Relaxed structures from a DFT study of interstitial H in amorphous In-Ga oxide (In:Ga = 1:2)

They can include metastable forms and reference structures, such as a clean host or a free molecule. Learned potentials proposed many of the starting structures, and made any amorphous part.

A periodic cell (Ga48HIn24O108, charge -1), relaxed in HSE06:
181
Lattice="13.0972 0 0 0 13.0972 0 0 0 13.0972" pbc="T T T"
O 0.727 6.018 0.102
O 3.16 8.958 0.357
O 8.397 10.876 0.427
Ga 10.296 11.183 0.36
Ga 12.977 1.93 0.612
Ga 7.774 5.424 0.633
O 0.745 10.53 0.673
O 11.196 12.809 0.659
In 4.557 0.141 0.77
Ga 2.746 3.465 0.766
O 3.511 5.436 0.843
O 5.75 11.523 1.065
O 6.225 1.479 1.224
O 12.554 8.146 1.281
O 3.28 1.735 1.36
Ga 10.912 4.239 1.396
O 0.656 0.613 1.621
O 11.467 2.495 1.575
O 9.099 4.528 1.692
In 9.938 1.026 1.847
Ga 0.078 6.516 1.806
O 9.241 8.207 1.758
Ga 7.202 10.812 1.932
O 7.024 6.498 2.003
In 12.833 11.86 2.035
In 1.715 9.176 2.102
H 6.115 6.275 2.255
O 10.933 10.902 2.288
O 6.707 9.124 2.434
O 3.261 12.333 2.358
Ga 2.244 0.753 2.507
O 12.315 5.024 2.487
O 1.727 7.066 2.467
O 2.382 4.037 2.59
Ga 3.062 5.791 2.603
In 11.033 8.778 2.656
Ga 6.66 2.111 2.864
O 8.432 1.795 3.049
Ga 8.005 7.797 3.038
O 3.423 9.482 3.242
O 6.675 3.912 3.286
O 8.064 11.793 3.26
O 0.601 10.378 3.396
Ga 8.47 4.557 3.523
O 4.586 6.372 3.465
In 5.152 8.498 3.741
Ga 3.739 11.227 3.728
O 10.298 0.22 3.761
O 12.007 7.411 3.874
O 5.787 0.925 4.045
O 8.852 6.308 3.951
Ga 9.942 11.477 3.958
O 0.052 12.822 4.043
O 5.479 11.053 4.125
O 2.556 1.343 4.21
Ga 12.969 4.619 4.207
O 9.815 9.59 4.225
O 0.348 2.822 4.31
Ga 2.239 3.254 4.306
Ga 6.689 12.335 4.401
O 9.719 3.657 4.473
Ga 9.373 1.769 4.71
O 7.047 7.911 4.721
In 5.404 4.826 4.782
Ga 12.64 1.257 4.92
O 4.037 3.264 4.866
O 1.616 5.032 4.865
Ga 0.872 11.408 4.91
Ga 4.235 1.42 5.026
O 2.714 11.633 5.246
Ga 11.309 6.891 5.45
O 11.075 1.97 5.54
O 11.883 5.117 5.588
O 7.235 4.955 5.748
Ga 8.108 6.586 5.72
O 4.914 8.903 5.816
O 10.651 11.488 5.826
O 8.104 1.981 6.066
O 2.099 8.003 6.079
O 7.247 12.54 6.101
Ga 10.793 3.699 6.182
O 9.719 7.285 6.278
In 10.023 9.484 6.293
O 4.484 5.76 6.38
Ga 6.647 8.937 6.362
O 4.526 0.332 6.487
O 8.01 10.116 6.451
O 0.435 10.621 6.488
O 13.004 0.48 6.601
In 2.467 5.946 6.56
O 12.044 8.109 6.748
Ga 0.595 8.825 6.709
Ga 6.582 1.014 6.843
O 5.824 2.703 6.874
Ga 3.56 8.791 6.99
Ga 3.358 12.065 6.992
O 2.363 2.332 7.099
Ga 7.637 3.6 7.098
Ga 11.448 12.553 7.074
O 9.419 4.439 7.171
O 7.184 7.429 7.296
Ga 7.449 11.429 7.691
O 10.416 0.751 7.846
Ga 1.196 1.151 7.797
O 11.849 3.287 7.859
O 3.64 10.422 7.853
In 4.112 2.84 8.021
O 1.98 12.598 8.103
O 1.406 5.176 8.181
In 5.544 6.19 8.225
O 3.651 7.481 8.285
O 9.947 9.248 8.357
O 6.366 10.018 8.389
O 6.646 13.091 8.439
O 11.605 5.886 8.473
O 1.005 8.948 8.544
O 7.157 4.861 8.557
O 11.908 11.683 8.648
O 7.97 2.489 8.725
Ga 12.843 4.577 8.706
Ga 9.794 5.365 8.676
In 0.726 11.02 8.805
Ga 11.497 1.797 8.923
O 4.182 4.717 8.925
In 11.454 7.856 9.016
In 8.074 8.394 9.122
O 8.739 11.685 9.063
In 8.769 0.69 9.197
O 0.185 1.477 9.326
Ga 4.939 10.486 9.507
O 4.829 1.875 9.671
Ga 2.55 4.886 9.707
O 9.525 6.93 9.652
O 4.222 12.237 9.668
O 6.441 7.32 9.798
In 2.372 8.139 9.856
In 10.473 10.703 9.871
Ga 7.723 3.807 9.966
Ga 5.683 0.264 10.125
O 2.37 3.154 10.221
O 10.353 1.511 10.341
O 9.495 4.456 10.297
O 11.989 9.364 10.313
O 12.994 4.064 10.513
O 4.155 9.132 10.605
O 1.964 6.271 10.7
O 1.585 11.132 10.699
O 7.457 0.344 10.932
O 8.677 9.491 10.874
Ga 2.869 12.427 10.924
Ga 0.824 2.274 10.985
O 5.957 11.037 11.082
Ga 3.775 2.16 11.175
O 11.747 6.722 11.25
Ga 5.513 7.847 11.207
O 2.292 0.98 11.37
Ga 10.046 5.843 11.447
In 7.935 11.406 11.361
O 6.904 3.485 11.531
O 10.082 11.984 11.573
O 4.49 6.463 11.726
O 1.322 8.585 11.717
O 5.058 0.814 11.938
Ga 12.786 5.232 11.921
Ga 10.695 0.712 11.978
O 12.467 1.422 12.023
In 12.363 8.546 12.245
Ga 1.949 10.248 12.405
In 7.182 1.701 12.512
O 4.001 3.436 12.459
O 8.743 6.521 12.547
O 3.366 11.57 12.54
O 6.4 8.641 12.601
In 5.441 4.874 12.73
In 2.622 6.915 12.68
O 11.156 4.793 12.774
In 4.951 10.156 12.818
In 8.609 8.634 12.87
O 10.653 9.489 12.892
O 9.205 1.338 13.025
O 1.088 3.147 13.005
